Relaxed structures: Pa-3 MgSe2(100) on Fm-3m CaTe(100)

1 cell of MgSe2(100) on 2 of CaTe(100), with [001] along [001]; the film is strained by −1.3% and −1.3% in the plane and +1.0% along its normal. The learned potential PET-MAD placed the film on the substrate, for up to three pairs of terminations. DFT then relaxed up to 6 Å on each side of the interface, with the rest of the substrate held and the rest of the film rigid, and the same atoms of each slab alone.

The strained slab of Pa-3 MgSe2(100) alone (12 Mg and 24 Se atoms), relaxed in r2SCAN+rVV10:
36
Lattice="4.497 4.497 0 -4.497 4.497 0 0 0 32" pbc="T T F"
Se -3.785 4.225 7.098
Se -0.258 5.189 7.097
Mg -2.479 6.325 8.047
Mg 1.842 6.498 8.044
Se -0.284 3.23 8.463
Se 3.246 4.196 8.461
Se -2.594 5.411 10.493
Se 0.924 6.391 10.487
Mg -0.333 4.111 11.087
Mg 4.115 4.155 11.084
Se -1.625 1.896 11.842
Se 1.905 2.861 11.845
Se -3.888 4.133 13.662
Se -0.349 5.097 13.665
Mg -2.602 6.387 14.362
Mg 1.897 6.385 14.362
Se -0.355 3.177 15.059
Se 3.186 4.139 15.06
Se -2.603 5.426 16.917
Se 0.938 6.388 16.915
Mg -0.35 4.137 17.614
Mg -0.352 8.635 17.613
Se -1.64 1.888 18.313
Se 1.899 2.849 18.313
Se -3.888 4.133 20.166
Se -0.349 5.097 20.169
Mg -2.589 6.349 20.904
Mg 1.86 6.395 20.909
Se -0.351 3.142 21.508
Se 3.155 4.135 21.512
Se -2.548 5.467 23.533
Se 0.987 6.427 23.536
Mg -0.246 4.062 23.951
Mg 4.077 4.234 23.951
Se -1.553 1.962 24.903
Se 1.978 2.925 24.902
